Relaxed structures: P-1 HfZrO4(101) [baddeleyite (-101)] on R-3c AlF3(11-20)

1 cell of HfZrO4(101) on 1 of AlF3(11-20), with [010] along [1-10-1]; the film is strained by +3.8% and −4.9% in the plane and +1.3% along its normal. The learned potential PET-MAD placed the film on the substrate, for up to three pairs of terminations. DFT then relaxed up to 6 Å on each side of the interface, with the rest of the substrate held and the rest of the film rigid, and the same atoms of each slab alone.

The interface (16 Al, 48 F, 10 Hf, 40 O and 10 Zr atoms), relaxed in r2SCAN+rVV10:
124
Lattice="4.9969 0 0 0.3954 6.9142 0 0 0 53.76" pbc="T T F"
F 3.229 2.94 6.923
F 1.612 0.502 7.101
F 2.826 5.192 7.961
Al 2.449 0.018 8.438
Al 2.729 3.441 8.401
F 2.645 1.727 9.044
F 1.181 3.756 9.22
F 4.425 6.61 9.223
F 3.766 3.814 9.78
F 1.857 6.534 9.843
F 0.115 1.722 10.283
Al 0.222 3.446 10.743
Al 4.974 0.002 10.752
F 5.286 5.179 11.216
F 3.484 0.338 11.684
F 1.708 3.12 11.684
F 0.991 0.34 12.213
F 4.191 3.111 12.193
F 2.795 5.186 12.669
Al 2.498 0 13.154
Al 2.696 3.457 13.154
F 2.597 1.729 13.638
F 1.215 3.806 14.11
F 4.376 6.565 14.11
F 3.713 3.806 14.595
F 1.877 6.565 14.595
F 0.099 1.729 15.067
Al 0 0 15.551
Al 0.198 3.457 15.551
F 0.297 5.186 16.036
F 3.515 0.349 16.508
F 1.679 3.108 16.508
F 1.017 0.349 16.992
F 4.178 3.108 16.992
F 2.795 5.186 17.464
Al 2.498 0 17.949
Al 2.696 3.457 17.949
F 2.597 1.729 18.433
F 1.215 3.806 18.905
F 4.376 6.565 18.905
F 3.713 3.806 19.39
F 1.877 6.565 19.39
F 0.099 1.729 19.862
Al 0 0 20.346
Al 0.198 3.457 20.346
F 0.31 5.192 20.827
F 3.459 0.296 21.23
F 1.634 3.104 21.405
F 0.999 0.386 21.783
F 4.141 3.178 21.784
F 2.621 5.159 22.419
Al 2.879 6.903 22.698
Al 2.709 3.416 22.868
F 2.777 1.665 23.204
F 4.455 6.428 23.472
F 1.274 3.486 23.965
F 3.839 3.776 24.246
F 1.851 6.801 24.185
Al 5.278 6.714 24.991
F 4.769 1.538 25.108
Al 5.184 3.349 25.483
F 0.841 5.19 25.705
F 3.74 6.358 25.756
F 1.579 2.646 26.363
O 4.095 3.639 26.857
Zr 3.49 5.619 27.733
O 4.279 0.738 27.787
O 1.833 0.295 27.945
Zr 2.959 2.238 28.011
O 2.232 4.232 28.505
O 4.846 5.469 29.11
Hf 0.421 0.545 29.466
O 4.427 2.598 29.67
O 1.873 2.079 29.882
Hf 0.969 4.073 30.106
O 1.899 6.007 30.518
O 4.075 0.369 31.032
Zr 3.421 2.287 31.569
O 4.557 4.37 31.722
O 2.055 3.852 31.909
Zr 3.212 5.956 32.038
O 2.196 0.971 32.625
O 4.774 2.196 33.036
Hf 0.646 4.147 33.539
O 4.72 6.186 33.74
O 2.129 5.665 33.899
Hf 0.811 0.789 34.101
O 1.68 2.74 34.603
O 4.258 3.965 35.014
Zr 3.639 5.902 35.586
O 4.393 1.071 35.73
O 1.884 0.548 35.929
Zr 3.033 2.631 36.074
O 2.414 4.568 36.645
O 4.993 5.793 37.057
Hf 0.468 0.83 37.559
O 4.542 2.869 37.761
O 1.952 2.347 37.92
Hf 1.029 4.386 38.121
O 1.898 6.337 38.624
O 4.08 0.648 39.035
Zr 3.461 2.584 39.607
O 4.611 4.668 39.751
O 2.102 4.145 39.95
Zr 3.251 6.229 40.094
O 2.237 1.251 40.666
O 4.815 2.476 41.077
Hf 0.711 4.398 41.61
O 4.766 6.472 41.768
O 2.177 5.963 41.929
Hf 0.858 1.102 42.148
O 1.777 2.986 42.64
O 4.364 4.29 43.145
Zr 3.675 6.217 43.563
O 4.417 1.313 43.774
O 1.883 0.815 44.04
Zr 3.128 2.914 44.247
O 2.272 4.893 44.526
O 4.715 6.125 45.257
Hf 0.623 1.163 45.609
O 4.595 3.114 45.781
O 1.98 2.666 45.939
Hf 0.995 4.762 45.96
O 1.569 6.532 46.801

The strained slab of P-1 HfZrO4(101) [baddeleyite (-101)] alone (10 Hf, 40 O and 10 Zr atoms), relaxed in r2SCAN+rVV10:
60
Lattice="4.9969 0 0 0.3954 6.9142 0 0 0 33.6" pbc="T T F"
O 3.85 3.784 6.839
O 4.238 0.694 7.718
Zr 3.465 5.6 7.719
O 1.812 0.371 7.827
Zr 3.061 2.323 8.01
O 2.089 4.262 8.458
O 4.755 5.464 9.141
Hf 0.435 0.539 9.368
O 4.416 2.604 9.594
O 1.859 2.091 9.87
Hf 0.953 4.079 10.095
O 1.904 6.018 10.446
O 4.082 0.392 10.991
Zr 3.402 2.278 11.54
O 4.536 4.367 11.697
O 2.047 3.872 11.88
Zr 3.21 5.97 11.989
O 2.187 0.978 12.591
O 4.765 2.202 13.002
Hf 0.636 4.154 13.505
O 4.711 6.192 13.706
O 2.12 5.671 13.866
Hf 0.802 0.795 14.067
O 1.671 2.747 14.569
O 4.248 3.972 14.981
Zr 3.63 5.908 15.553
O 4.384 1.077 15.697
O 1.875 0.555 15.896
Zr 3.024 2.638 16.04
O 2.405 4.574 16.612
O 4.983 5.799 17.023
Hf 0.459 0.836 17.526
O 4.533 2.875 17.727
O 1.942 2.354 17.886
Hf 1.02 4.392 18.088
O 1.889 6.344 18.59
O 4.071 0.655 19.001
Zr 3.452 2.591 19.573
O 4.602 4.674 19.718
O 2.093 4.152 19.916
Zr 3.242 6.235 20.061
O 2.227 1.257 20.633
O 4.806 2.482 21.044
Hf 0.702 4.405 21.576
O 4.757 6.478 21.735
O 2.168 5.969 21.895
Hf 0.849 1.108 22.114
O 1.768 2.992 22.606
O 4.354 4.297 23.112
Zr 3.666 6.223 23.529
O 4.408 1.319 23.741
O 1.874 0.821 24.007
Zr 3.119 2.921 24.213
O 2.263 4.899 24.493
O 4.706 6.131 25.223
Hf 0.614 1.17 25.575
O 4.586 3.12 25.747
O 1.971 2.672 25.906
Hf 0.986 4.769 25.927
O 1.56 6.539 26.768

The interface (16 Al, 48 F, 10 Hf, 40 O and 10 Zr atoms), relaxed in r2SCAN+rVV10:
124
Lattice="4.9969 0 0 0.3954 6.9142 0 0 0 53.76" pbc="T T F"
F 3.229 2.94 6.92
F 1.612 0.502 7.098
F 2.826 5.192 7.959
Al 2.449 0.018 8.435
Al 2.729 3.441 8.399
F 2.645 1.727 9.041
F 1.181 3.756 9.217
F 4.425 6.61 9.22
F 3.766 3.814 9.777
F 1.857 6.534 9.841
F 0.115 1.722 10.28
Al 4.974 0.002 10.749
Al 0.222 3.446 10.74
F 5.286 5.179 11.214
F 3.484 0.338 11.681
F 1.708 3.12 11.682
F 0.991 0.34 12.21
F 4.191 3.111 12.19
F 2.795 5.186 12.666
Al 2.498 0 13.151
Al 2.696 3.457 13.151
F 2.597 1.729 13.635
F 1.215 3.806 14.107
F 4.376 6.565 14.107
F 3.713 3.806 14.592
F 1.877 6.565 14.592
F 0.099 1.729 15.064
Al 0 0 15.549
Al 0.198 3.457 15.549
F 0.297 5.186 16.033
F 3.515 0.349 16.505
F 1.679 3.108 16.505
F 1.017 0.349 16.99
F 4.178 3.108 16.99
F 2.795 5.186 17.462
Al 2.498 0 17.946
Al 2.696 3.457 17.946
F 2.597 1.729 18.431
F 1.215 3.806 18.903
F 4.376 6.565 18.903
F 3.713 3.806 19.387
F 1.877 6.565 19.387
F 0.099 1.729 19.859
Al 0 0 20.344
Al 0.198 3.457 20.344
F 0.332 5.176 20.824
F 1.73 3.09 21.218
F 3.547 0.234 21.399
F 1.051 0.365 21.777
F 4.173 3.171 21.781
F 2.65 5.18 22.454
Al 2.667 3.422 22.707
Al 2.456 0.005 22.877
F 2.728 1.73 23.182
F 1.035 3.448 23.479
F 4.233 6.559 23.969
F 3.62 3.781 24.246
F 1.678 6.908 24.255
Al 5.16 3.305 24.98
F 4.44 1.715 25.358
F 0.63 4.928 25.388
Al 5.31 6.75 25.523
F 1.634 2.652 25.712
F 3.859 6.174 26.425
O 1 0.197 26.898
Hf 1.947 2.248 27.72
O 3.402 3.717 27.872
O 1.018 4.212 27.863
Hf 2.426 5.713 28.025
O 3.033 0.76 28.459
O 0.585 1.99 29.098
Zr 4.838 3.967 29.512
O 1.077 6.083 29.663
O 3.533 5.561 29.874
Zr 4.267 0.664 30.063
O 3.557 2.597 30.525
O 1.176 3.883 31.056
Hf 2.093 5.803 31.519
O 0.769 0.942 31.731
O 3.187 0.409 31.887
Hf 2.251 2.474 32.076
O 3.143 4.417 32.587
O 0.724 5.642 32.998
Zr 4.707 0.664 33.57
O 0.859 2.748 33.715
O 3.347 2.225 33.914
Zr 4.497 4.308 34.058
O 3.877 6.245 34.63
O 1.064 0.555 35.041
Hf 1.932 2.506 35.543
O 1.009 4.545 35.745
O 3.415 4.024 35.904
Hf 2.493 6.063 36.105
O 2.966 1.1 36.608
O 0.547 2.325 37.019
Zr 4.925 4.261 37.591
O 1.077 6.345 37.735
O 3.565 5.822 37.934
Zr 4.319 0.991 38.079
O 3.7 2.927 38.65
O 1.282 4.152 39.061
Hf 2.15 6.104 39.564
O 0.831 1.228 39.765
O 3.238 0.707 39.925
Hf 2.315 2.745 40.126
O 3.184 4.697 40.629
O 0.765 5.922 41.04
Zr 4.742 0.928 41.645
O 0.909 3.029 41.754
O 3.41 2.529 41.937
Zr 4.545 4.619 42.093
O 3.87 6.503 42.65
O 1.05 0.885 43.187
Hf 1.998 2.82 43.541
O 1.093 4.806 43.762
O 3.535 4.292 44.04
Hf 2.512 6.357 44.27
O 3.182 1.427 44.505
O 0.866 2.642 45.191
Zr 4.88 4.588 45.623
O 1.111 6.528 45.8
Zr 4.487 1.318 45.913
O 3.681 6.186 45.938
O 4.096 3.123 46.81

The strained slab of P-1 HfZrO4(101) [baddeleyite (-101)] alone (10 Hf, 40 O and 10 Zr atoms), relaxed in r2SCAN+rVV10:
60
Lattice="4.9969 0 0 0.3954 6.9142 0 0 0 33.6" pbc="T T F"
O 1.369 0.368 6.837
Hf 1.941 2.14 7.67
O 0.978 4.212 7.693
O 3.359 3.785 7.851
Hf 2.324 5.737 8.023
O 3.213 0.777 8.386
O 0.672 1.993 9.109
Zr 4.815 3.975 9.381
O 1.052 6.07 9.585
O 3.523 5.582 9.855
Zr 4.264 0.676 10.071
O 3.572 2.605 10.482
O 1.168 3.902 10.991
Hf 2.086 5.783 11.481
O 0.769 0.933 11.693
O 3.174 0.42 11.862
Hf 2.234 2.493 12.021
O 3.131 4.418 12.55
O 0.712 5.643 12.961
Zr 4.694 0.665 13.533
O 0.847 2.749 13.677
O 3.335 2.226 13.876
Zr 4.485 4.309 14.02
O 3.865 6.246 14.592
O 1.051 0.556 15.003
Hf 1.919 2.508 15.506
O 0.997 4.546 15.707
O 3.403 4.025 15.866
Hf 2.48 6.064 16.068
O 2.953 1.101 16.57
O 0.534 2.326 16.981
Zr 4.912 4.262 17.553
O 1.065 6.346 17.698
O 3.553 5.823 17.896
Zr 4.307 0.992 18.041
O 3.688 2.929 18.613
O 1.269 4.154 19.024
Hf 2.137 6.105 19.526
O 0.819 1.229 19.728
O 3.225 0.708 19.887
Hf 2.303 2.747 20.088
O 3.171 4.698 20.591
O 0.752 5.923 21.002
Zr 4.73 0.929 21.607
O 0.897 3.03 21.717
O 3.398 2.53 21.899
Zr 4.532 4.62 22.055
O 3.858 6.504 22.612
O 1.038 0.886 23.15
Hf 1.986 2.821 23.504
O 1.081 4.807 23.724
O 3.523 4.293 24.003
Hf 2.5 6.358 24.232
O 3.17 1.428 24.467
O 0.854 2.643 25.153
Zr 4.867 4.59 25.585
O 1.099 6.529 25.762
Zr 4.475 1.319 25.875
O 3.669 6.188 25.9
O 4.083 3.124 26.773
